Relaxed structures from a DFT study of a regular Si-O bond near the interface of orthorhombic Hf0.5Zr0.5O2(100) on amorphous SiO2

They can include metastable forms and reference structures, such as a clean host or a free molecule. Learned potentials proposed many of the starting structures, and made any amorphous part.

A reaction's end (H2Hf25O175Si37Zr25), relaxed in r2SCAN:
264
Lattice="11.3069 0 0 0.0483 11.343 0 0 0 25.8547" pbc="T T T"
O 9.694 7.981 0.007
O 11.197 10.254 0.023
O 6.734 1.065 0.144
O 2.886 6 0.143
O 4.966 7.634 0.217
O 7.277 8.832 0.246
O 9.31 1.886 0.295
O 0.359 6.775 0.301
O 4.873 4.106 0.4
O 2.451 10.907 0.374
Zr 9.121 4.12 0.95
Hf 1.105 4.97 0.945
Zr 2.421 1.831 0.955
Hf 3.57 9.29 1.051
Zr 11.302 8.595 1.189
Zr 4.647 5.833 1.293
Zr 6.837 10.69 1.26
Hf 10.469 0.599 1.429
Hf 5.911 2.772 1.357
Hf 8.234 7.39 1.397
O 8.802 10.727 1.726
O 4.255 1.585 1.772
O 10.926 3.681 1.821
O 6.6 6.182 1.857
O 1.877 8.429 1.862
O 7.69 3.315 2.433
O 2.03 3.399 2.437
O 5.325 10.075 2.395
O 0.941 1.078 2.453
O 8.901 5.601 2.578
O 4.176 7.894 2.64
O 9.916 7.917 2.555
O 6.49 1.012 2.722
O 3.199 5.571 2.652
O 11.042 10.225 2.674
O 0.7 6.117 2.923
O 5.288 4.02 3.004
O 7.488 8.66 2.961
O 3.018 10.708 3.022
O 9.788 1.607 3.1
Zr 4.606 0.505 3.616
Zr 0.262 2.841 3.615
Zr 2.433 7.322 3.612
Zr 7.065 5.107 3.651
Zr 9.273 9.689 3.715
Hf 7.946 1.81 4.008
Hf 3.426 4.065 4.017
Hf 10.31 6.292 4.011
Hf 5.653 8.582 3.956
Hf 1.263 10.873 3.974
O 3.483 1.973 4.444
O 10.323 4.227 4.505
O 5.825 6.519 4.478
O 1.234 8.778 4.476
O 8.084 11.094 4.508
O 0.506 1.27 5.026
O 9.568 8.081 5.048
O 5.069 10.329 5.031
O 7.289 3.55 5.071
O 2.752 5.803 5.124
O 1.676 3.543 5.229
O 8.465 5.817 5.218
O 3.93 8.075 5.229
O 6.157 1.299 5.292
O 10.713 10.371 5.254
O 9.153 2.002 5.743
O 4.674 4.235 5.72
O 0.185 6.506 5.71
O 6.953 8.796 5.668
O 2.479 11.064 5.705
Zr 2.302 1.785 6.287
Zr 9.107 4.067 6.294
Zr 4.566 6.34 6.274
Zr 0.073 8.623 6.257
Zr 6.858 10.9 6.276
Hf 10.358 0.619 6.607
Hf 8.114 7.421 6.589
Hf 3.664 9.669 6.606
Hf 5.854 2.864 6.662
Hf 1.361 5.116 6.66
O 10.945 3.958 7.142
O 6.415 6.212 7.149
O 1.942 8.532 7.1
O 8.688 10.794 7.147
O 4.139 1.73 7.184
O 0.826 1.106 7.592
O 9.893 7.938 7.622
O 3.142 5.635 7.715
O 5.421 10.222 7.674
O 7.615 3.436 7.76
O 8.779 5.677 7.836
O 4.328 7.934 7.814
O 11.047 10.2 7.812
O 6.555 1.139 7.889
O 1.963 3.374 7.941
O 0.74 6.245 8.338
O 7.521 8.538 8.319
O 9.748 1.745 8.373
O 3.063 10.772 8.353
O 5.226 3.949 8.457
Zr 2.502 7.435 8.839
Zr 0.133 2.86 8.946
Zr 6.961 5.2 8.91
Zr 9.232 9.721 8.882
Zr 4.771 0.625 8.96
Hf 1.226 10.816 9.142
Hf 10.207 6.429 9.164
Hf 5.699 8.718 9.287
Hf 7.891 1.932 9.362
Hf 3.388 3.991 9.361
O 1.176 8.748 9.622
O 10.28 4.369 9.777
O 3.471 1.925 9.938
O 5.81 6.635 9.854
O 8.37 11.297 9.957
O 0.595 1.196 10.097
O 9.646 8.156 10.219
O 2.674 5.83 10.316
O 3.825 8.206 10.349
O 5.084 10.406 10.288
O 6.193 1.324 10.439
O 8.369 6.004 10.401
O 10.733 10.364 10.359
O 7.21 3.728 10.531
O 1.569 3.539 10.66
O 7.084 9.018 10.91
O 9.197 2.234 11.05
O 11.278 6.527 11.024
O 4.509 4.247 11.098
O 2.276 10.833 11.124
Zr 4.433 6.444 11.358
Zr 0.178 8.67 11.443
Zr 2.159 1.526 11.507
Zr 9.037 4.287 11.463
Hf 9.964 0.423 11.613
Zr 6.728 11.017 11.616
Hf 1.205 5.285 11.851
Hf 8.27 7.593 11.852
O 1.896 8.143 12.221
Hf 3.468 9.437 12.276
Hf 5.887 3.533 12.414
O 10.854 4.027 12.493
O 0.232 1.503 12.584
O 8.426 11.195 12.595
O 5.878 5.708 12.685
O 4.75 7.874 12.751
O 8.844 5.851 12.903
O 9.871 8.261 12.876
O 10.97 10.389 12.915
O 3.384 1.155 13.06
O 5.959 1.601 13.06
O 3.087 5.786 13.077
O 5.182 10.592 13.054
H 3.739 5.031 13.322
Si 0.207 2.877 13.395
O 1.805 3.321 13.367
O 7.757 3.761 13.355
O 7.16 7.984 13.413
Si 4.781 0.696 13.741
O 0.743 5.966 13.719
O 4.341 3.705 13.813
Si 5.979 6.974 13.883
Si 10.311 9.375 14.001
O 2.763 9.778 14.13
Si 8.174 5.127 14.218
Si 2.109 6.144 14.505
Si 2.941 3.49 14.589
O 10.934 2.71 14.843
O 0.282 8.839 14.806
O 6.947 5.913 14.859
O 4.923 7.241 15.104
O 9.153 9.642 15.101
Si 1.854 8.992 15.188
O 4.808 0.78 15.382
O 2.545 4.85 15.375
O 9.246 4.981 15.419
O 2.325 7.449 15.365
O 2.775 2.283 15.624
H 5.191 6.798 15.914
O 0.332 0.375 15.952
Si 11.002 1.831 16.191
Si 4.111 1.826 16.424
O 9.608 7.44 16.479
O 9.471 1.608 16.637
O 4.984 3.205 16.581
Si 9.216 9.011 16.614
O 1.79 9.674 16.673
Si 9.576 5.852 16.753
Si 0.539 10.591 17.127
O 0.502 2.716 17.276
O 7.469 3.127 17.304
O 10.957 5.215 17.313
O 7.785 9.18 17.406
O 10.435 9.793 17.364
Si 6.012 3.632 17.757
O 3.745 1.347 17.93
Si 8.675 2.242 17.885
O 8.566 5.589 17.967
O 6.046 5.213 18.143
Si 11.123 3.859 18.195
O 0.809 0.069 18.49
O 8.073 1.023 18.742
O 9.721 3.185 18.705
Si 7.087 8.935 18.878
Si 7.34 5.838 18.953
O 5.587 2.786 19.066
O 5.474 9.054 19.181
O 7.357 7.403 19.28
Si 4.312 1.848 19.386
O 0.74 4.212 19.449
O 1.302 6.856 19.691
O 7.797 9.983 19.88
Si 8.465 0.077 19.989
O 0.608 9.368 19.97
Si 0.339 10.948 19.952
O 10.087 11.23 20.084
O 4.811 0.551 20.18
O 3.334 2.652 20.417
O 7.493 5.057 20.358
Si 1.201 5.402 20.411
O 3.104 8.7 20.419
Si 1.558 8.22 20.54
Si 4.71 8.781 20.612
O 2.672 5.104 20.975
O 1.018 0.401 21.137
O 5.113 4.369 21.21
O 8.017 0.836 21.314
O 5.229 7.428 21.341
Si 3.61 3.901 21.455
Si 6.631 4.615 21.655
O 0.198 5.519 21.68
O 5.088 9.919 21.709
Si 4.736 0.151 21.752
O 1.031 7.969 22.059
O 7.261 3.244 22.211
O 3.293 0.41 22.368
Si 7.27 1.656 22.446
Si 1.72 0.639 22.558
O 5.783 1.041 22.605
O 6.568 5.766 22.8
Si 0.459 6.645 22.823
Si 5.51 6.997 22.882
O 1.424 2.125 23.134
O 3.422 3.653 23.05
O 4.136 6.642 23.647
O 10.411 6.78 23.683
O 6.204 8.201 23.741
O 1.252 10.912 23.671
O 8.134 1.427 23.796
O 1.644 6.242 23.827
Si 2.527 2.836 24.134
Si 2.865 6.939 24.648
O 3.314 1.71 24.967
O 2.706 8.471 25.138
Si 5.899 8.663 25.242
Si 7.936 1.911 25.295
Si 10.202 6.44 25.269
Si 1.149 11.09 25.258
O 1.881 3.576 25.48
O 10.695 4.793 25.52
O 5.224 10.091 25.617
O 7.438 3.411 25.65
O 0.594 1.215 25.777
O 8.649 5.894 25.811

A reaction's end (H2Hf25O175Si37Zr25), relaxed in r2SCAN:
264
Lattice="11.3069 0 0 0.0483 11.343 0 0 0 25.8547" pbc="T T T"
O 9.71 7.979 -0.001
O 11.202 10.263 0.041
O 6.758 1.063 0.143
O 2.89 6.008 0.099
O 4.968 7.655 0.2
O 7.292 8.836 0.241
O 9.332 1.868 0.255
O 0.382 6.783 0.274
O 2.467 10.92 0.348
O 4.899 4.107 0.379
Zr 2.444 1.835 0.944
Zr 9.147 4.11 0.934
Hf 1.128 4.99 0.959
Hf 3.584 9.303 1.036
Zr 11.324 8.591 1.183
Hf 5.938 2.775 1.342
Zr 4.664 5.842 1.252
Zr 6.865 10.691 1.257
Hf 10.487 0.605 1.43
Hf 8.254 7.387 1.385
O 8.826 10.735 1.732
O 4.283 1.584 1.754
O 10.952 3.677 1.815
O 6.619 6.183 1.829
O 1.899 8.438 1.856
O 0.968 1.074 2.45
O 7.721 3.309 2.412
O 2.059 3.391 2.444
O 5.349 10.075 2.378
O 9.94 7.915 2.548
O 3.214 5.569 2.606
O 8.928 5.599 2.566
O 4.2 7.899 2.625
O 6.516 1.014 2.735
O 11.066 10.227 2.681
O 0.727 6.125 2.901
O 7.52 8.669 2.946
O 5.32 4.022 2.982
O 3.045 10.714 3.004
O 9.818 1.617 3.098
Zr 4.63 0.5 3.603
Zr 0.301 2.842 3.609
Zr 7.096 5.106 3.632
Zr 2.469 7.326 3.6
Zr 9.306 9.687 3.713
Hf 5.686 8.584 3.934
Hf 7.983 1.809 4.012
Hf 3.468 4.072 3.994
Hf 10.342 6.296 4.002
Hf 1.292 10.876 3.969
O 3.542 1.982 4.442
O 5.858 6.526 4.433
O 10.383 4.237 4.501
O 1.279 8.786 4.474
O 8.136 11.095 4.514
O 0.551 1.275 5.021
O 7.342 3.551 5.045
O 9.618 8.085 5.048
O 5.115 10.331 5.008
O 2.805 5.804 5.086
O 1.726 3.546 5.225
O 8.519 5.822 5.196
O 3.97 8.083 5.216
O 6.23 1.285 5.336
O 10.756 10.378 5.268
O 7.009 8.8 5.649
O 9.217 2.01 5.749
O 4.731 4.238 5.688
O 0.241 6.514 5.694
O 2.526 11.08 5.694
Zr 2.352 1.796 6.28
Zr 9.168 4.077 6.286
Zr 4.632 6.341 6.255
Zr 0.121 8.626 6.261
Zr 6.913 10.879 6.278
Hf 10.422 0.635 6.612
Hf 1.418 5.125 6.642
Hf 8.175 7.418 6.578
Hf 3.708 9.678 6.579
Hf 5.904 2.879 6.652
O 6.502 6.194 7.057
O 1.981 8.578 7.108
O 4.182 1.73 7.19
O 11.013 3.949 7.155
O 8.734 10.846 7.176
O 0.883 1.117 7.589
O 9.951 7.948 7.636
O 5.45 10.246 7.638
O 7.687 3.418 7.701
O 3.2 5.656 7.658
O 8.857 5.682 7.828
O 4.363 7.971 7.779
O 11.091 10.212 7.822
O 2.055 3.376 7.948
O 6.586 1.155 7.994
O 0.808 6.251 8.318
O 7.576 8.583 8.286
O 9.838 1.741 8.444
O 5.285 3.936 8.393
O 3.125 10.804 8.385
Zr 2.576 7.444 8.837
Zr 7.021 5.191 8.882
Zr 9.279 9.735 8.879
Zr 4.8 0.655 8.965
Zr 0.247 2.882 8.966
Hf 1.281 10.784 9.15
Hf 10.296 6.42 9.184
Hf 5.744 8.743 9.234
Hf 7.989 1.927 9.358
Hf 3.467 4.018 9.372
O 5.806 6.633 9.592
O 1.222 8.729 9.629
O 10.363 4.356 9.805
O 8.371 11.282 10.013
O 0.781 1.205 10.091
O 3.608 1.931 10.108
O 2.795 5.827 10.204
O 9.682 8.154 10.232
O 5.245 10.491 10.234
O 7.384 3.701 10.387
O 8.477 5.981 10.379
O 3.933 8.223 10.377
O 10.769 10.388 10.364
O 6.276 1.468 10.665
O 1.682 3.564 10.677
O 7.081 8.952 10.897
O 4.798 4.289 10.965
O 0.094 6.54 11.045
O 9.241 2.227 11.157
O 2.221 10.741 11.206
Zr 4.556 6.476 11.272
Zr 9.111 4.295 11.477
Zr 0.209 8.671 11.453
Zr 2.205 1.464 11.565
Hf 9.96 0.389 11.656
Zr 6.741 10.932 11.712
Hf 8.296 7.562 11.79
Hf 1.388 5.326 11.947
Hf 5.895 3.052 12.115
O 6.452 6.386 12.091
O 1.909 8.164 12.287
O 10.958 4.091 12.524
O 0.243 1.486 12.553
O 3.323 5.545 12.64
O 8.455 11.134 12.642
Hf 3.29 9.527 12.655
O 9.922 8.202 12.877
O 8.813 5.807 12.986
O 4.691 7.833 12.978
O 10.987 10.352 12.962
O 5.967 1.242 13.116
O 3.331 0.536 13.159
O 7.427 3.819 13.232
O 5.254 10.289 13.225
O 1.897 3.16 13.302
Si 0.264 2.869 13.36
H 3.57 5.987 13.51
Si 6.149 7.268 13.476
O 7.333 8.313 13.472
O 4.432 3.281 13.62
Si 4.807 0.404 13.88
O 1.122 5.934 13.872
Si 10.257 9.337 14.014
Si 7.808 5.174 14.118
Si 3.079 3.349 14.485
O 6.491 6.071 14.553
O 2.745 9.255 14.605
O 10.952 2.708 14.791
H 3.716 7.557 14.759
O 3.684 6.595 14.86
O 0.146 8.809 14.939
Si 2.132 6.058 15.116
O 9.066 9.663 15.068
O 4.846 0.562 15.508
O 2.849 2.087 15.487
O 2.573 4.536 15.467
O 8.652 4.994 15.481
Si 1.588 8.753 15.641
O 0.218 0.342 15.985
Si 10.984 1.85 16.152
O 1.676 7.201 16.165
Si 4.095 1.697 16.434
O 9.356 7.417 16.424
O 9.436 1.704 16.563
O 4.995 3.063 16.572
Si 9.007 9.006 16.565
Si 9.324 5.826 16.711
O 10.754 5.122 17.033
O 1.513 9.668 16.982
O 0.509 2.742 17.213
Si 0.245 10.635 17.241
O 7.555 9.179 17.32
O 7.437 3.046 17.424
O 10.16 9.795 17.408
Si 5.961 3.544 17.784
O 3.645 1.306 17.949
Si 8.707 2.207 17.905
Si 11.07 3.898 18.071
O 5.995 5.132 18.126
O 8.545 5.578 18.085
O 0.337 0.227 18.56
O 8.262 0.906 18.729
O 9.747 3.171 18.699
Si 6.935 8.928 18.826
Si 7.235 5.81 18.964
O 5.493 2.734 19.096
O 7.17 7.387 19.196
O 5.346 9.108 19.192
O 0.691 4.405 19.263
Si 4.202 1.82 19.407
O 1.293 6.966 19.669
O 7.715 9.923 19.826
O 0.644 9.482 19.93
Si 0.173 11.005 20.064
Si 8.437 11.34 20.05
O 4.698 0.538 20.222
Si 1.165 5.492 20.33
O 3.233 2.654 20.424
O 7.407 5.079 20.388
O 3.065 8.757 20.539
O 9.945 11.063 20.487
Si 1.516 8.305 20.555
Si 4.671 8.827 20.662
O 2.62 5.127 20.895
O 0.943 0.506 21.146
O 7.735 0.832 21.238
O 5.043 4.368 21.208
O 5.229 7.464 21.341
Si 3.528 3.925 21.431
O 0.17 5.57 21.61
Si 6.552 4.616 21.676
Si 4.66 0.168 21.803
O 5.085 9.95 21.766
O 0.903 8.042 22.038
O 7.191 3.252 22.234
O 3.205 0.388 22.394
Si 7.154 1.664 22.454
Si 1.645 0.673 22.577
O 5.654 1.101 22.676
O 6.507 5.761 22.823
Si 0.412 6.676 22.782
Si 5.493 7.026 22.881
O 3.334 3.71 23.03
O 1.371 2.153 23.171
O 4.11 6.696 23.627
O 10.377 6.755 23.666
O 6.221 8.21 23.736
O 1.173 10.927 23.668
O 8.091 1.406 23.755
O 1.623 6.3 23.766
Si 2.5 2.864 24.137
Si 2.835 6.969 24.622
O 3.316 1.739 24.944
O 2.687 8.495 25.134
Si 5.914 8.679 25.234
Si 7.952 1.901 25.265
Si 10.213 6.435 25.259
Si 1.144 11.097 25.258
O 1.885 3.587 25.502
O 10.718 4.797 25.521
O 7.464 3.403 25.626
O 5.242 10.107 25.606
O 0.608 1.224 25.784
O 8.664 5.888 25.803

A reaction's end (H2Hf25O175Si37Zr25), relaxed in r2SCAN:
264
Lattice="11.3069 0 0 0.0483 11.343 0 0 0 25.8547" pbc="T T T"
O 9.681 8.012 0.009
O 11.18 10.292 0.032
O 6.727 1.083 0.155
O 2.871 6.024 0.165
O 4.94 7.666 0.223
O 7.258 8.854 0.248
O 9.301 1.895 0.275
O 0.335 6.795 0.324
O 4.872 4.128 0.402
O 2.438 10.933 0.374
Zr 9.111 4.137 0.94
Hf 1.089 4.986 0.939
Zr 2.42 1.857 0.955
Hf 3.551 9.315 1.057
Zr 11.293 8.627 1.188
Zr 4.644 5.855 1.293
Zr 6.832 10.709 1.269
Hf 10.462 0.63 1.434
Hf 5.91 2.792 1.358
Hf 8.229 7.416 1.399
O 8.797 10.754 1.736
O 4.253 1.608 1.776
O 10.915 3.697 1.819
O 6.596 6.21 1.852
O 1.86 8.459 1.88
O 7.691 3.336 2.426
O 2.028 3.431 2.439
O 5.321 10.101 2.404
O 0.938 1.106 2.461
O 8.899 5.626 2.578
O 9.915 7.943 2.559
O 6.486 1.039 2.742
O 3.216 5.603 2.67
O 4.162 7.935 2.655
O 11.038 10.254 2.685
O 0.705 6.134 2.935
O 5.292 4.04 3.005
O 7.485 8.691 2.963
O 3.012 10.74 3.027
O 9.786 1.635 3.108
Zr 4.6 0.526 3.62
Zr 0.264 2.872 3.616
Zr 7.063 5.133 3.649
Zr 2.425 7.345 3.62
Zr 9.271 9.715 3.722
Hf 7.95 1.832 4.019
Hf 3.432 4.096 4.022
Hf 10.31 6.318 4.012
Hf 5.65 8.608 3.96
Hf 1.259 10.903 3.982
O 3.494 2.003 4.454
O 10.331 4.255 4.511
O 5.822 6.548 4.463
O 1.243 8.811 4.496
O 8.092 11.118 4.522
O 0.509 1.302 5.034
O 5.067 10.356 5.033
O 7.298 3.575 5.062
O 2.756 5.832 5.13
O 9.574 8.11 5.057
O 1.681 3.575 5.234
O 8.473 5.848 5.218
O 6.183 1.315 5.335
O 3.945 8.101 5.261
O 10.716 10.403 5.273
O 4.688 4.269 5.718
O 0.187 6.537 5.718
O 6.965 8.828 5.672
O 2.476 11.098 5.718
O 9.168 2.032 5.76
Zr 2.312 1.821 6.291
Zr 9.112 4.102 6.301
Zr 4.579 6.366 6.285
Zr 0.08 8.65 6.273
Zr 6.858 10.909 6.291
Hf 10.371 0.653 6.614
Hf 8.128 7.445 6.591
Hf 3.656 9.699 6.615
Hf 5.865 2.897 6.666
Hf 1.37 5.154 6.662
O 6.437 6.247 7.107
O 1.934 8.573 7.128
O 4.144 1.754 7.186
O 10.956 3.99 7.165
O 8.686 10.851 7.171
O 0.831 1.149 7.607
O 9.896 7.975 7.646
O 7.631 3.453 7.728
O 3.154 5.675 7.704
O 5.41 10.255 7.665
O 8.788 5.71 7.845
O 11.043 10.238 7.832
O 1.999 3.412 7.944
O 4.286 8.001 7.867
O 6.536 1.18 7.986
O 0.758 6.286 8.348
O 7.518 8.583 8.328
O 9.77 1.771 8.429
O 5.244 3.972 8.427
O 3.068 10.835 8.38
Zr 6.949 5.244 8.919
Zr 2.512 7.457 8.887
Zr 9.222 9.764 8.893
Zr 4.752 0.664 8.972
Zr 0.181 2.909 8.96
Hf 10.214 6.451 9.184
Hf 1.221 10.853 9.15
Hf 5.708 8.732 9.294
Hf 7.937 1.954 9.36
Hf 3.429 4.067 9.354
O 5.699 6.634 9.686
O 1.213 8.794 9.653
O 10.312 4.384 9.825
O 3.53 1.993 9.991
O 8.283 11.302 9.972
O 0.631 1.238 10.124
O 9.613 8.185 10.241
O 2.731 5.851 10.269
O 5.158 10.487 10.267
O 7.305 3.732 10.426
O 8.416 6.009 10.408
O 10.717 10.411 10.373
O 6.192 1.485 10.644
O 1.603 3.573 10.638
O 3.898 8.231 10.552
O 7.029 8.977 10.946
O 11.315 6.577 11.024
O 4.666 4.323 11.059
O 2.265 10.862 11.132
O 9.172 2.236 11.154
Zr 2.185 1.582 11.526
Zr 9.05 4.313 11.507
Zr 4.466 6.43 11.459
Zr 0.147 8.699 11.457
Hf 10.012 0.446 11.682
Zr 6.754 10.991 11.694
Hf 8.25 7.593 11.844
Hf 1.237 5.297 11.859
Hf 5.918 3.076 12.125
O 6.399 6.41 12.164
O 1.845 8.25 12.297
Hf 3.37 9.535 12.308
O 10.874 4.024 12.528
O 0.28 1.515 12.633
O 8.481 11.142 12.603
O 3.014 5.836 12.85
O 9.902 8.223 12.893
O 3.484 1.03 12.975
O 8.793 5.846 13.008
O 10.994 10.367 12.96
O 5.176 10.417 13.099
O 6.095 1.3 13.159
O 7.465 3.844 13.247
O 4.628 7.775 13.196
O 1.903 3.317 13.279
Si 0.289 2.907 13.431
O 7.302 8.331 13.536
O 4.547 3.468 13.588
Si 6.122 7.277 13.579
Si 4.8 0.53 13.797
O 0.799 5.891 13.787
Si 10.35 9.317 14.031
Si 7.83 5.189 14.165
O 2.716 9.894 14.173
Si 2.277 6.167 14.326
Si 3.173 3.539 14.388
O 6.505 6.064 14.63
O 0.321 8.747 14.826
O 11.063 2.727 14.895
O 9.218 9.631 15.143
O 2.892 4.923 15.19
O 2.549 7.475 15.211
Si 1.889 8.966 15.186
O 4.745 0.677 15.421
O 2.867 2.39 15.488
O 8.714 5.006 15.501
O 0.365 0.314 15.983
Si 11.069 1.79 16.213
Si 4.108 1.851 16.377
O 5.103 3.143 16.504
O 9.546 7.371 16.452
O 9.508 1.603 16.59
Si 9.234 8.96 16.636
Si 9.437 5.784 16.74
O 1.807 9.581 16.701
H 3.05 4.904 17.128
O 10.826 5.016 17.072
Si 0.565 10.518 17.155
O 0.55 2.638 17.342
O 7.497 3.113 17.338
O 7.808 9.155 17.434
O 10.473 9.699 17.401
Si 6.025 3.608 17.753
O 3.667 1.43 17.881
Si 8.687 2.182 17.855
O 3.226 4.789 18.074
O 6.111 5.194 18.142
O 8.658 5.596 18.127
Si 11.082 3.812 18.151
H 3.787 5.538 18.3
O 0.828 0.003 18.512
O 8.065 0.938 18.662
O 9.725 3.092 18.712
Si 7.088 8.927 18.9
Si 7.356 5.826 19.015
O 5.556 2.778 19.055
O 5.468 9.06 19.166
Si 4.236 1.893 19.348
O 7.328 7.396 19.318
O 0.603 4.319 19.407
O 1.283 6.911 19.694
O 7.787 9.973 19.914
Si 8.44 0.081 19.975
Si 0.313 10.964 19.98
O 4.7 0.563 20.126
O 0.551 9.386 20.082
O 10.064 11.263 20.084
O 3.291 2.67 20.428
O 7.474 5.066 20.427
Si 1.154 5.446 20.383
O 3.088 8.747 20.392
Si 1.554 8.248 20.574
Si 4.694 8.811 20.596
O 2.604 5.116 20.985
O 0.981 0.46 21.141
O 5.068 4.412 21.191
O 7.973 0.914 21.253
O 5.187 7.457 21.343
Si 3.566 3.929 21.444
Si 4.684 0.179 21.702
Si 6.572 4.636 21.695
O 0.161 5.566 21.667
O 5.08 9.955 21.678
O 1.099 7.964 22.108
O 7.193 3.272 22.273
O 3.259 0.408 22.369
Si 7.226 1.676 22.428
O 5.737 1.066 22.549
Si 1.693 0.671 22.56
O 6.499 5.79 22.834
Si 0.456 6.65 22.835
Si 5.46 7.036 22.889
O 3.413 3.682 23.048
O 1.414 2.156 23.145
O 4.084 6.691 23.651
O 10.404 6.815 23.689
O 6.164 8.238 23.742
O 1.218 10.946 23.673
O 8.085 1.412 23.78
O 1.608 6.217 23.869
Si 2.526 2.864 24.134
Si 2.823 6.957 24.666
O 3.312 1.739 24.969
O 2.654 8.488 25.161
Si 5.876 8.693 25.248
Si 7.923 1.92 25.279
Si 10.19 6.467 25.271
Si 1.133 11.122 25.261
O 1.879 3.6 25.485
O 10.684 4.815 25.514
O 7.434 3.423 25.637
O 5.204 10.12 25.63
O 0.589 1.248 25.786
O 8.64 5.92 25.813
